Relaxed point defects in Si7C7H4 (Amm2)

Each is one defect in a periodic cell, named by the atoms that it adds and removes. Nearby atoms may have rearranged, and its site needn't be the most stable one. Unless it was free, the lattice is the bulk crystal's, which may come from another functional.

One interstitial C atom (C43H24Si42, charge +2), loosely relaxed in r2SCAN+rVV10:
109
Lattice="-9.2581 0 0 -3.086 0 -8.7399 0 -13.1888 2.185" pbc="T T T"
C -10.806 -3.076 -7.653
C -7.705 -3.095 -7.688
C -4.621 -3.08 -7.665
C -10.798 -0.005 -7.659
C -7.711 -0.001 -7.666
C -4.626 -0.007 -7.662
H -10.807 -5.83 -7.42
H -7.734 -5.842 -7.399
H -4.637 -5.83 -7.428
H -9.249 -7.708 -7.064
H -6.161 -7.712 -7.064
H -3.082 -7.724 -7.051
Si -9.254 -10.111 -6.564
Si -6.172 -10.116 -6.568
Si -3.075 -10.126 -6.555
Si -10.802 -4.607 -6.564
Si -7.72 -4.611 -6.553
Si -4.633 -4.609 -6.566
Si -10.801 -1.522 -6.56
Si -7.708 -1.523 -6.572
Si -4.628 -1.524 -6.561
C -10.793 -10.121 -5.477
C -7.712 -10.111 -5.482
C -4.632 -10.129 -5.492
C -9.267 -4.573 -5.504
C -6.172 -4.586 -5.509
C -3.09 -4.584 -5.517
C -3.087 -1.552 -5.471
C -9.253 -1.537 -5.483
C -6.172 -1.545 -5.476
H -10.825 -7.358 -5.206
H -7.716 -7.357 -5.227
H -4.612 -7.369 -5.211
H -3.082 -5.53 -4.955
H -9.253 -5.494 -4.894
H -6.179 -5.504 -4.895
Si -4.626 -11.652 -4.379
Si -10.794 -11.649 -4.376
Si -7.711 -11.641 -4.38
Si -10.804 -8.606 -4.371
Si -7.717 -8.591 -4.375
Si -4.635 -8.625 -4.385
Si -9.241 -3.057 -4.404
Si -6.2 -3.078 -4.401
Si -3.082 -3.083 -4.402
C -9.251 -11.651 -3.292
C -6.168 -11.654 -3.293
C -3.082 -11.674 -3.294
C -3.098 -8.681 -3.344
C -9.261 -8.611 -3.322
C -6.172 -8.616 -3.328
C -7.723 -3.084 -3.29
C -4.638 -3.09 -3.306
C -1.546 -3.032 -3.305
C -7.711 -0.004 -3.294
C -4.628 -0.002 -3.304
H -3.339 -5.802 -3.098
H -7.777 -5.853 -3.037
H -3.169 -7.813 -2.693
H -9.252 -7.706 -2.691
H -6.167 -7.709 -2.699
Si -9.248 -13.173 -2.202
Si -6.176 -13.179 -2.204
Si -3.08 -13.187 -2.202
Si -9.253 -10.111 -2.192
Si -6.171 -10.113 -2.193
Si -3.084 -10.144 -2.193
C -2.7 -5.674 -2.215
Si -7.763 -4.612 -2.217
Si -1.439 -4.427 -2.186
Si -7.717 -1.523 -2.2
Si -4.632 -1.478 -2.183
Si -1.528 -1.48 -2.195
Si -4.765 -4.286 -1.991
H -2.446 -6.615 -1.737
C -1.537 -13.179 -1.116
C -7.712 -10.11 -1.109
C -4.626 -10.116 -1.111
C -1.54 -10.117 -1.109
C -3.254 -4.687 -1.076
C -9.27 -4.575 -1.11
C -6.27 -4.612 -1.116
C -9.254 -1.537 -1.105
C -6.171 -1.539 -1.106
C -3.078 -1.53 -1.119
H -4.635 -7.362 -0.857
H -7.729 -7.358 -0.844
H -1.416 -7.389 -0.798
H -9.319 -5.507 -0.528
H -6.187 -5.5 -0.475
H -3.44 -5.329 -0.203
Si -7.713 -11.645 -0.011
Si -4.63 -11.642 -0.01
Si -1.537 -11.643 -0.011
Si -7.711 -8.595 0.005
Si -4.624 -8.598 -0.002
Si -1.518 -8.624 0.023
Si -9.25 -3.043 0.01
Si -6.197 -3.03 0.025
Si -3.05 -3.003 0.012
C -6.164 -8.613 1.046
C -3.077 -8.614 1.041
C -9.253 -11.659 1.078
C -6.169 -11.654 1.077
C -3.084 -11.656 1.071
C -9.241 -8.634 1.068
Si -9.252 -13.176 2.177
Si -6.172 -13.17 2.178
Si -3.081 -13.165 2.18

One interstitial C atom (C43H24Si42, charge +4), loosely relaxed in r2SCAN+rVV10:
109
Lattice="-9.2581 0 0 -3.086 0 -8.7399 0 -13.1888 2.185" pbc="T T T"
Si -6.177 -0.002 -8.719
C -10.815 -3.118 -7.672
C -4.631 -3.114 -7.652
C -10.808 -0.026 -7.652
C -7.744 -3.105 -7.65
C -7.725 -0.019 -7.65
C -4.632 -0.021 -7.649
H -7.636 -5.826 -7.494
H -10.834 -5.876 -7.421
H -4.581 -5.862 -7.352
H -6.178 -7.78 -6.98
H -9.219 -7.717 -7.019
H -3.15 -7.721 -7.018
Si -10.808 -4.646 -6.572
Si -7.702 -4.634 -6.552
Si -10.812 -1.57 -6.571
Si -9.273 -10.17 -6.531
Si -6.179 -10.21 -6.487
Si -3.083 -10.171 -6.532
Si -4.626 -4.632 -6.512
Si -7.736 -1.525 -6.527
Si -4.621 -1.529 -6.527
C -10.807 -10.127 -5.473
C -7.729 -10.131 -5.462
C -4.628 -10.131 -5.464
C -9.255 -4.627 -5.531
C -6.177 -4.602 -5.496
C -3.077 -4.602 -5.497
C -9.279 -1.57 -5.467
C -6.18 -1.552 -5.471
C -3.083 -1.563 -5.469
H -10.814 -7.374 -5.231
H -7.72 -7.379 -5.235
H -4.633 -7.379 -5.238
H -9.245 -5.54 -4.913
H -6.193 -5.507 -4.866
H -3.089 -5.519 -4.884
Si -10.807 -11.684 -4.368
Si -7.726 -11.675 -4.355
Si -4.632 -11.675 -4.356
Si -10.802 -8.6 -4.375
Si -7.721 -8.592 -4.359
Si -4.637 -8.595 -4.367
Si -9.237 -3.113 -4.407
Si -6.187 -3.087 -4.385
Si -3.092 -3.101 -4.394
Si -9.264 -0.024 -4.372
Si -6.185 -0.014 -4.371
Si -3.09 -0.026 -4.376
C -9.268 -11.673 -3.276
C -6.178 -11.666 -3.276
C -3.089 -11.671 -3.275
C -9.27 -8.627 -3.312
C -6.174 -8.621 -3.311
C -3.088 -8.634 -3.322
C -7.722 -3.105 -3.295
C -4.63 -3.077 -3.306
C -1.557 -3.127 -3.293
C -7.724 -0.023 -3.286
C -4.634 -0.026 -3.289
C -1.552 -0.046 -3.285
H -10.686 -5.928 -3.215
H -4.679 -5.845 -3.106
H -7.707 -5.868 -3.041
H -9.263 -7.719 -2.682
H -6.186 -7.708 -2.69
H -3.066 -7.709 -2.722
Si -1.376 -4.707 -2.387
Si -4.712 -4.6 -2.289
Si -9.243 -10.13 -2.199
Si -6.201 -10.125 -2.198
Si -3.091 -10.133 -2.208
Si -7.701 -4.63 -2.205
Si -7.723 -1.559 -2.195
Si -4.656 -1.558 -2.193
Si -1.529 -1.58 -2.184
C -3.124 -4.931 -1.273
C -9.274 -4.635 -1.152
C -7.723 -10.12 -1.09
C -4.635 -10.129 -1.112
C -1.552 -10.14 -1.113
H -3.875 -6.918 -1.107
C -6.165 -4.596 -1.141
C -9.264 -1.57 -1.1
C -6.181 -1.559 -1.102
C -3.095 -1.569 -1.105
H -7.722 -7.348 -0.852
C -3.151 -6.19 -0.72
H -2.437 -4.335 -0.614
H -9.244 -5.553 -0.541
H -6.158 -5.516 -0.532
Si -7.723 -11.677 -0.007
Si -4.643 -11.722 0.012
Si -1.543 -11.731 0.012
Si -7.724 -8.584 -0.024
Si -9.255 -3.106 -0.022
Si -6.196 -3.093 -0.018
Si -9.258 -0.033 0
Si -6.187 -0.029 -0.001
H -2.46 -6.487 0.067
Si -4.655 -8.898 0.187
Si -1.534 -8.9 0.175
Si -3.113 -2.809 0.213
C -9.264 -11.678 1.088
C -6.18 -11.675 1.087
C -3.093 -11.684 1.088
C -9.261 -8.594 1.055
C -6.189 -8.594 1.06
C -3.092 -8.641 1.076

One interstitial C atom (C43H24Si42, charge -2), loosely relaxed in r2SCAN+rVV10:
109
Lattice="-9.2581 0 0 -3.086 0 -8.7399 0 -13.1888 2.185" pbc="T T T"
Si -9.239 0.001 -8.727
C -10.774 -3.066 -7.64
C -7.689 -3.057 -7.644
C -4.602 -3.061 -7.64
C -10.782 0.001 -7.636
H -10.777 -5.814 -7.368
H -7.707 -5.821 -7.362
H -4.585 -5.825 -7.366
H -9.204 -7.744 -7.037
H -6.193 -7.724 -7.011
H -3.067 -7.728 -7.023
Si -12.327 -13.187 -6.542
Si -6.153 -13.174 -6.544
Si -9.245 -10.144 -6.527
Si -6.151 -10.128 -6.516
Si -3.07 -10.13 -6.525
Si -10.774 -4.577 -6.527
Si -7.685 -4.58 -6.547
Si -4.603 -4.581 -6.543
Si -10.777 -1.53 -6.542
Si -7.691 -1.53 -6.55
Si -4.606 -1.532 -6.547
C -7.697 -13.181 -5.451
C -9.228 -4.55 -5.484
C -6.145 -4.551 -5.488
C -3.06 -4.548 -5.482
C -9.23 -1.519 -5.456
C -6.152 -1.522 -5.46
C -3.06 -1.519 -5.456
C -4.608 -13.181 -5.449
C -10.781 -10.15 -5.449
C -7.705 -10.14 -5.448
C -4.611 -10.139 -5.439
H -10.759 -7.4 -5.244
H -7.713 -7.389 -5.213
H -4.632 -7.389 -5.227
H -9.231 -5.456 -4.857
H -6.143 -5.459 -4.865
H -3.061 -5.452 -4.854
Si -10.783 -8.615 -4.374
Si -7.708 -8.619 -4.365
Si -4.613 -8.608 -4.36
Si -9.236 -3.055 -4.353
Si -6.138 -3.053 -4.355
Si -10.789 -11.659 -4.343
Si -7.701 -11.658 -4.346
Si -4.607 -11.658 -4.341
Si -3.059 -3.048 -4.348
C -6.157 -11.656 -3.259
C -3.067 -11.651 -3.25
C -9.242 -11.648 -3.253
C -9.247 -8.622 -3.309
C -6.171 -8.64 -3.322
C -3.061 -8.631 -3.346
C -7.689 -3.06 -3.277
C -1.507 -3.052 -3.282
C -4.608 -3.017 -3.285
H -4.572 -5.638 -3.155
H -7.685 -5.807 -3.015
H -1.512 -5.781 -3.017
H -3.08 -7.753 -2.678
H -9.257 -7.701 -2.704
H -6.221 -7.736 -2.7
Si -9.24 -13.182 -2.168
Si -6.148 -13.186 -2.17
Si -3.065 -13.181 -2.166
Si -9.251 -10.103 -2.156
Si -6.155 -10.117 -2.156
Si -3.087 -10.09 -2.159
Si -7.68 -4.576 -2.162
Si -4.539 -4.534 -2.152
Si -7.69 -1.533 -2.169
Si -4.597 -1.518 -2.169
Si -1.53 -1.53 -2.167
Si -1.57 -4.572 -2.12
H -4.806 -7.075 -1.947
C -7.694 -13.186 -1.081
C -4.606 -13.182 -1.081
C -1.521 -13.177 -1.078
C -7.704 -10.107 -1.079
C -4.631 -10.141 -1.078
C -1.539 -10.091 -1.077
C -9.229 -4.555 -1.124
C -6.131 -4.539 -1.139
C -3.052 -4.485 -1.131
C -9.235 -1.531 -1.08
C -6.148 -1.526 -1.079
C -3.064 -1.495 -1.069
C -4.378 -7.2 -0.973
H -7.703 -7.366 -0.789
H -1.458 -7.333 -0.774
H -3.829 -6.335 -0.607
H -6.069 -5.477 -0.56
H -9.241 -5.469 -0.51
Si -4.617 -11.652 0.007
Si -7.697 -11.649 0.014
Si -1.533 -11.637 0.015
Si -4.589 -8.595 0.016
Si -1.551 -8.57 0.045
Si -9.236 -3.072 0.015
Si -6.139 -3.07 0.011
Si -3.057 -3.097 -0.021
Si -7.685 -8.599 0.053
C -9.242 -11.655 1.103
C -6.157 -11.665 1.102
C -3.072 -11.643 1.106
C -6.148 -8.665 1.102
C -9.242 -8.637 1.093
C -3.067 -8.648 1.133

One interstitial C atom (C43H24Si42, charge +1, atomic moments summing to 0.4 μB), loosely relaxed in r2SCAN+rVV10:
109
Lattice="-9.2581 0 0 -3.086 0 -8.7399 0 -13.1888 2.185" pbc="T T T"
C -7.707 -3.095 -7.697
C -4.64 -3.08 -7.676
C -7.716 0.001 -7.666
C -4.634 -0.006 -7.662
C -10.807 -3.046 -7.636
H -10.813 -5.805 -7.423
H -7.739 -5.843 -7.396
H -4.639 -5.828 -7.42
H -9.252 -7.701 -7.067
H -6.16 -7.713 -7.06
H -3.083 -7.724 -7.047
Si -9.257 -10.11 -6.56
Si -6.174 -10.119 -6.564
Si -10.81 -4.584 -6.564
Si -7.726 -4.604 -6.562
Si -4.642 -4.6 -6.567
Si -7.71 -1.532 -6.581
Si -4.641 -1.531 -6.564
Si -3.077 -10.129 -6.546
Si -10.809 -1.516 -6.549
C -10.803 -13.184 -5.469
C -10.795 -10.118 -5.469
C -7.715 -10.11 -5.479
C -4.634 -10.129 -5.484
C -9.271 -4.561 -5.506
C -6.183 -4.573 -5.515
C -3.096 -4.57 -5.519
C -9.255 -1.53 -5.481
C -6.181 -1.537 -5.478
C -3.099 -1.546 -5.465
H -10.827 -7.357 -5.2
H -7.722 -7.357 -5.223
H -4.616 -7.374 -5.216
H -3.096 -5.513 -4.955
H -9.263 -5.479 -4.893
H -6.178 -5.481 -4.888
Si -4.632 -11.656 -4.377
Si -10.799 -11.65 -4.371
Si -7.714 -11.645 -4.38
Si -10.809 -8.602 -4.365
Si -7.719 -8.589 -4.373
Si -4.639 -8.619 -4.383
Si -9.245 -3.051 -4.399
Si -6.188 -3.071 -4.391
Si -3.113 -3.08 -4.381
Si -3.094 -0.001 -4.379
C -6.173 -11.65 -3.289
C -3.088 -11.67 -3.288
C -9.254 -11.648 -3.289
C -3.103 -8.679 -3.339
C -9.263 -8.61 -3.32
C -6.176 -8.614 -3.326
C -7.728 -3.071 -3.291
C -4.651 -3.071 -3.287
C -1.548 -3.018 -3.306
H -3.196 -5.861 -3.119
H -7.779 -5.827 -3.008
H -3.172 -7.809 -2.688
H -9.252 -7.703 -2.693
H -6.159 -7.696 -2.713
Si -9.252 -13.174 -2.199
Si -6.177 -13.181 -2.199
Si -9.256 -10.11 -2.19
Si -6.174 -10.11 -2.191
Si -3.089 -10.142 -2.188
C -2.569 -5.714 -2.237
Si -7.748 -4.582 -2.188
Si -4.817 -4.562 -2.178
Si -1.42 -4.396 -2.162
Si -7.717 -1.52 -2.193
Si -4.642 -1.518 -2.196
Si -1.539 -1.48 -2.193
H -2.296 -6.64 -1.752
C -7.715 -13.185 -1.106
C -4.636 -13.184 -1.107
C -1.542 -13.173 -1.113
C -7.715 -10.107 -1.105
C -4.631 -10.113 -1.106
C -1.541 -10.115 -1.106
C -3.25 -4.735 -1.149
C -6.279 -4.551 -1.083
C -9.254 -4.537 -1.089
C -9.26 -1.526 -1.101
C -6.177 -1.529 -1.102
C -3.087 -1.537 -1.121
H -4.627 -7.362 -0.857
H -7.74 -7.358 -0.835
H -1.378 -7.394 -0.76
H -9.311 -5.472 -0.513
H -6.255 -5.475 -0.487
H -3.382 -5.375 -0.264
Si -7.716 -11.644 -0.007
Si -4.635 -11.646 -0.007
Si -1.542 -11.644 -0.008
Si -7.713 -8.595 0.01
Si -4.623 -8.594 -0.001
Si -1.514 -8.631 0.037
Si -3.073 -3.057 -0.04
Si -9.247 -3.027 0.027
Si -6.199 -3.043 0.01
C -6.165 -8.61 1.05
C -3.078 -8.615 1.047
C -9.257 -11.655 1.083
C -3.088 -11.656 1.076
C -6.175 -11.648 1.083
C -9.238 -8.64 1.08
Si -6.177 -13.176 2.176
Si -3.089 -13.181 2.174
Si 0 -13.175 2.181

One interstitial C atom (C43H24Si42, charge +3, atomic moments summing to 0.5 μB), loosely relaxed in r2SCAN+rVV10:
109
Lattice="-9.2581 0 0 -3.086 0 -8.7399 0 -13.1888 2.185" pbc="T T T"
Si -6.17 -0.001 -8.722
C -10.806 -3.107 -7.668
C -10.802 -0.021 -7.655
C -7.73 -3.087 -7.64
C -4.619 -3.091 -7.638
C -7.717 -0.011 -7.649
C -4.626 -0.013 -7.647
H -10.806 -5.861 -7.409
H -7.708 -5.828 -7.426
H -4.593 -5.828 -7.395
H -6.198 -7.792 -6.958
H -9.23 -7.71 -7.022
H -3.124 -7.701 -7.031
Si -10.797 -4.628 -6.559
Si -10.8 -1.564 -6.566
Si -9.265 -10.166 -6.538
Si -6.174 -10.206 -6.495
Si -3.086 -10.156 -6.545
Si -7.71 -4.623 -6.54
Si -4.623 -4.62 -6.52
Si -7.729 -1.522 -6.523
Si -4.613 -1.525 -6.521
C -10.801 -10.125 -5.484
C -7.724 -10.128 -5.461
C -4.626 -10.128 -5.466
C -9.252 -4.596 -5.512
C -6.171 -4.592 -5.497
C -3.075 -4.596 -5.497
C -9.266 -1.556 -5.463
C -3.074 -1.559 -5.462
C -6.17 -1.549 -5.461
H -10.8 -7.376 -5.248
H -7.71 -7.377 -5.237
H -4.641 -7.376 -5.246
H -9.244 -5.509 -4.896
H -6.181 -5.499 -4.872
H -3.078 -5.512 -4.883
Si -10.802 -11.679 -4.375
Si -7.722 -11.671 -4.356
Si -4.627 -11.67 -4.359
Si -10.793 -8.6 -4.392
Si -7.716 -8.59 -4.362
Si -4.634 -8.593 -4.376
Si -9.246 -3.098 -4.382
Si -6.177 -3.09 -4.371
Si -3.076 -3.099 -4.375
Si -9.259 -0.018 -4.372
Si -6.178 -0.012 -4.37
Si -3.08 -0.022 -4.376
C -3.079 -8.639 -3.351
C -9.265 -11.663 -3.275
C -6.172 -11.659 -3.275
C -3.083 -11.666 -3.278
C -9.265 -8.623 -3.319
C -6.169 -8.618 -3.313
H -10.556 -5.88 -3.25
C -7.713 -3.099 -3.283
C -4.618 -3.095 -3.288
C -1.541 -3.111 -3.286
C -7.717 -0.014 -3.285
C -4.625 -0.026 -3.289
C -1.545 -0.03 -3.282
H -4.782 -5.853 -3.161
H -7.7 -5.86 -3.025
H -3.02 -7.708 -2.774
H -9.271 -7.708 -2.702
H -6.18 -7.702 -2.697
Si -4.692 -4.654 -2.278
Si -1.433 -4.713 -2.342
Si -9.244 -10.121 -2.199
Si -6.194 -10.119 -2.197
Si -3.083 -10.123 -2.216
Si -7.704 -4.625 -2.184
Si -7.715 -1.555 -2.191
Si -4.644 -1.566 -2.188
Si -1.524 -1.577 -2.186
C -3.061 -5.073 -1.372
H -3.78 -7.149 -1.269
C -7.719 -10.114 -1.091
C -4.628 -10.115 -1.111
C -1.551 -10.116 -1.11
C -9.27 -4.616 -1.143
C -6.152 -4.6 -1.128
C -9.257 -1.561 -1.097
C -6.171 -1.558 -1.098
C -3.086 -1.567 -1.1
H -7.714 -7.345 -0.86
C -3.132 -6.394 -0.801
H -9.254 -5.527 -0.52
H -6.16 -5.51 -0.506
H -2.768 -4.466 -0.475
Si -7.719 -11.672 -0.008
Si -4.634 -11.715 0.008
Si -1.54 -11.709 0.01
Si -7.724 -8.577 -0.025
Si -9.254 -3.103 -0.019
Si -6.18 -3.094 -0.011
Si -9.254 -0.025 -0.003
Si -6.178 -0.025 -0.003
Si -1.552 -8.808 0.138
Si -4.649 -8.854 0.175
H -2.797 -6.551 0.213
Si -3.095 -2.819 0.211
C -9.26 -11.667 1.084
C -6.171 -11.67 1.082
C -3.088 -11.681 1.086
C -3.098 -8.654 1.099
C -9.263 -8.582 1.05
C -6.19 -8.591 1.061

One interstitial C atom (C43H24Si42, charge -1, atomic moments summing to 0.5 μB), loosely relaxed in r2SCAN+rVV10:
109
Lattice="-9.2581 0 0 -3.086 0 -8.7399 0 -13.1888 2.185" pbc="T T T"
Si -12.319 -0.002 -8.732
Si -9.233 -0.002 -8.731
C -10.77 -3.069 -7.647
C -7.685 -3.065 -7.648
C -4.6 -3.068 -7.647
H -10.769 -5.817 -7.373
H -4.581 -5.831 -7.369
H -7.716 -5.83 -7.347
H -9.222 -7.73 -7.038
H -6.173 -7.725 -7.034
H -3.062 -7.71 -7.04
Si -7.687 -1.535 -6.555
Si -4.601 -1.538 -6.553
Si -6.147 -13.185 -6.548
Si -9.244 -10.142 -6.527
Si -6.146 -10.136 -6.519
Si -3.066 -10.123 -6.532
Si -10.771 -4.579 -6.53
Si -7.685 -4.58 -6.543
Si -4.599 -4.586 -6.546
Si -10.772 -1.534 -6.547
C -10.775 -13.185 -5.456
C -7.691 -13.183 -5.457
C -4.602 -13.182 -5.455
C -7.702 -10.136 -5.452
C -9.227 -4.554 -5.484
C -6.142 -4.557 -5.492
C -3.057 -4.552 -5.485
C -9.226 -1.523 -5.462
C -6.147 -1.524 -5.466
C -3.056 -1.521 -5.462
C -10.783 -10.128 -5.448
C -4.605 -10.125 -5.441
H -10.784 -7.378 -5.21
H -7.706 -7.385 -5.213
H -4.618 -7.373 -5.207
H -9.229 -5.46 -4.856
H -6.142 -5.462 -4.864
H -3.054 -5.456 -4.856
Si -7.695 -11.663 -4.351
Si -10.785 -8.603 -4.353
Si -7.709 -8.617 -4.367
Si -4.614 -8.597 -4.352
Si -9.233 -3.059 -4.357
Si -6.138 -3.055 -4.363
Si -3.053 -3.052 -4.353
Si -9.234 0 -4.36
Si -6.145 -0.002 -4.362
Si -3.059 0.001 -4.358
Si -10.781 -11.659 -4.35
Si -4.602 -11.66 -4.35
C -6.149 -11.653 -3.265
C -3.062 -11.652 -3.261
C -9.237 -11.648 -3.26
C -9.243 -8.618 -3.304
C -6.173 -8.637 -3.32
C -3.068 -8.622 -3.307
C -7.685 -3.063 -3.281
C -1.503 -3.06 -3.284
C -4.606 -3.017 -3.294
H -4.578 -5.655 -3.142
H -7.681 -5.813 -3.018
H -1.506 -5.793 -3.019
H -9.238 -7.699 -2.696
H -6.254 -7.723 -2.719
H -3.051 -7.712 -2.685
Si -9.241 -10.111 -2.164
Si -6.154 -10.12 -2.165
Si -3.068 -10.115 -2.164
Si -7.682 -4.578 -2.169
Si -4.535 -4.52 -2.162
Si -7.687 -1.535 -2.173
Si -4.593 -1.52 -2.173
Si -1.524 -1.539 -2.172
Si -1.565 -4.581 -2.125
H -4.905 -7.018 -1.865
C -7.69 -13.186 -1.087
C -4.603 -13.178 -1.086
C -1.516 -13.183 -1.084
C -7.697 -10.112 -1.082
C -4.612 -10.13 -1.081
C -1.526 -10.107 -1.08
C -9.226 -4.562 -1.126
C -6.128 -4.54 -1.146
C -3.053 -4.516 -1.13
C -9.23 -1.533 -1.084
C -6.143 -1.525 -1.086
C -3.059 -1.505 -1.075
C -4.504 -7.136 -0.875
H -7.689 -7.369 -0.808
H -1.533 -7.359 -0.793
H -3.901 -6.278 -0.549
H -9.231 -5.471 -0.505
H -6.106 -5.449 -0.523
Si -7.694 -11.657 0.012
Si -4.606 -11.66 0.012
Si -1.523 -11.652 0.014
Si -7.69 -8.602 0.037
Si -1.531 -8.594 0.042
Si -9.233 -3.075 0.01
Si -6.135 -3.067 0.006
Si -3.055 -3.11 -0.025
Si -4.6 -8.646 0.067
C -9.236 -11.651 1.102
C -6.152 -11.659 1.1
C -3.062 -11.647 1.104
C -6.159 -8.652 1.099
C -3.056 -8.654 1.115
C -9.236 -8.622 1.083

One interstitial H atom (C42H25Si42, charge +1), loosely relaxed in r2SCAN+rVV10:
109
Lattice="-9.2581 0 0 -3.086 0 -8.7399 0 -13.1888 2.185" pbc="T T T"
C -10.8 -3.08 -7.66
C -7.714 -3.081 -7.661
C -4.629 -3.079 -7.658
C -10.799 -0.001 -7.659
C -7.714 -0.004 -7.658
C -4.627 -0.002 -7.657
H -10.803 -5.833 -7.401
H -7.716 -5.833 -7.402
H -4.631 -5.833 -7.401
H -9.249 -7.694 -7.08
H -6.18 -7.702 -7.07
H -3.088 -7.693 -7.076
Si -9.252 -10.114 -6.563
Si -6.176 -10.121 -6.557
Si -3.085 -10.111 -6.558
Si -10.799 -4.599 -6.554
Si -7.715 -4.599 -6.553
Si -4.631 -4.599 -6.554
Si -10.797 -1.543 -6.562
Si -7.714 -1.545 -6.56
Si -4.63 -1.542 -6.56
C -10.801 -10.111 -5.467
C -7.716 -10.116 -5.471
C -4.629 -10.115 -5.465
C -9.258 -4.578 -5.503
C -6.173 -4.578 -5.503
C -3.086 -4.573 -5.506
C -9.256 -1.541 -5.471
C -6.171 -1.54 -5.47
C -3.084 -1.533 -5.473
H -10.797 -7.376 -5.233
H -7.717 -7.363 -5.215
H -4.637 -7.381 -5.24
H -9.254 -5.485 -4.877
H -6.178 -5.484 -4.877
H -3.085 -5.479 -4.88
Si -10.785 -11.662 -4.383
Si -7.715 -11.664 -4.377
Si -4.641 -11.664 -4.381
Si -10.735 -8.598 -4.385
Si -7.716 -8.596 -4.372
Si -4.696 -8.602 -4.386
Si -9.256 -3.08 -4.373
Si -6.173 -3.079 -4.373
Si -3.084 -3.076 -4.372
Si -9.254 -0.011 -4.378
Si -6.174 -0.01 -4.377
Si -3.083 -0.016 -4.368
C -3.088 -8.428 -3.355
H -3.087 -7.309 -3.446
C -9.256 -11.654 -3.284
C -6.172 -11.655 -3.285
C -3.083 -11.635 -3.299
C -9.245 -8.615 -3.303
C -6.186 -8.617 -3.303
C -7.715 -3.082 -3.288
C -4.628 -3.082 -3.29
C -1.543 -3.083 -3.289
C -7.714 -0.003 -3.285
C -4.627 -0.003 -3.288
C -1.54 -0.002 -3.286
H -7.717 -5.833 -3.035
H -4.62 -5.834 -3.031
H -1.553 -5.832 -3.031
H -9.243 -7.7 -2.69
H -6.186 -7.701 -2.692
H -3.099 -8.232 -2.253
Si -9.245 -10.126 -2.188
Si -6.183 -10.128 -2.188
Si -7.716 -4.602 -2.183
Si -4.628 -4.597 -2.179
Si -1.543 -4.597 -2.178
Si -7.714 -1.545 -2.19
Si -4.628 -1.546 -2.188
Si -1.541 -1.546 -2.188
Si -3.084 -10.23 -2.111
C -7.715 -10.115 -1.098
C -4.629 -10.111 -1.108
C -1.541 -10.109 -1.107
C -9.258 -4.58 -1.133
C -6.172 -4.581 -1.135
C -3.086 -4.579 -1.132
C -9.257 -1.539 -1.1
C -6.17 -1.541 -1.102
C -3.084 -1.54 -1.101
H -7.718 -7.364 -0.858
H -4.595 -7.386 -0.876
H -1.574 -7.382 -0.872
H -9.258 -5.488 -0.507
H -6.172 -5.488 -0.508
H -3.087 -5.485 -0.504
Si -7.715 -11.66 -0.004
Si -4.631 -11.672 0.005
Si -1.538 -11.67 0.006
Si -7.715 -8.588 -0.002
Si -4.628 -8.592 0.013
Si -1.544 -8.589 0.014
Si -9.257 -3.079 -0.003
Si -6.171 -3.08 -0.004
Si -3.085 -3.078 -0.002
Si -9.256 -0.007 -0.007
Si -6.169 -0.01 -0.009
Si -3.086 -0.01 -0.007
C -6.173 -8.611 1.049
C -3.083 -11.653 1.086
C -9.255 -11.647 1.09
C -6.173 -11.649 1.087
C -9.257 -8.61 1.052
C -3.086 -8.619 1.058
